Relaxed surfaces of V2O5 (P21/m)

Miller indices refer to the conventional cell with roughly a = 7.1 Å, b = 3.5 Å, c = 6.3 Å, beta = 90.1°. A slab's termination, or an adsorbate's site, needn't be the most stable one. Unless it was free, the lattice is the bulk crystal's, which may come from another functional.

A (100) slab (30 O and 12 V atoms), relaxed in r2SCAN+rVV10 with the first 16 atoms held:
42
Lattice="3.5325 0 0 0 6.2729 0 0 0 35.8235" pbc="T T F"
O 0.883 1.953 14.275
O 2.649 4.192 14.414
O 2.649 0.158 15.789
V 2.649 4.583 15.924
O 0.883 4.558 16.534
O 2.649 2.676 16.658
V 2.649 1.146 17.202
O 0.883 0.836 17.679
O 2.649 5.266 18.144
V 0.883 4.956 18.621
O 0.883 3.426 19.166
O 2.649 1.545 19.29
V 0.883 1.52 19.9
O 0.883 5.944 20.035
O 0.883 1.91 21.409
O 2.649 4.15 21.548
O 2.649 4.203 7.288
O 2.649 0.194 8.656
V 2.649 4.609 8.791
O 0.883 4.591 9.404
O 2.649 2.704 9.524
V 2.649 1.171 10.073
O 0.883 0.863 10.552
O 2.649 5.306 11.015
V 0.883 4.992 11.493
O 0.883 3.458 12.029
O 2.649 1.576 12.157
V 0.883 1.552 12.768
O 0.883 5.977 12.911
O 2.649 0.126 22.913
V 2.649 4.551 23.056
O 0.883 4.526 23.666
O 2.649 2.644 23.794
V 2.649 1.111 24.331
O 0.883 0.796 24.808
O 2.649 5.239 25.272
V 0.883 4.931 25.751
O 0.883 3.398 26.299
O 2.649 1.512 26.419
V 0.883 1.493 27.033
O 0.883 5.909 27.168
O 0.883 1.899 28.535
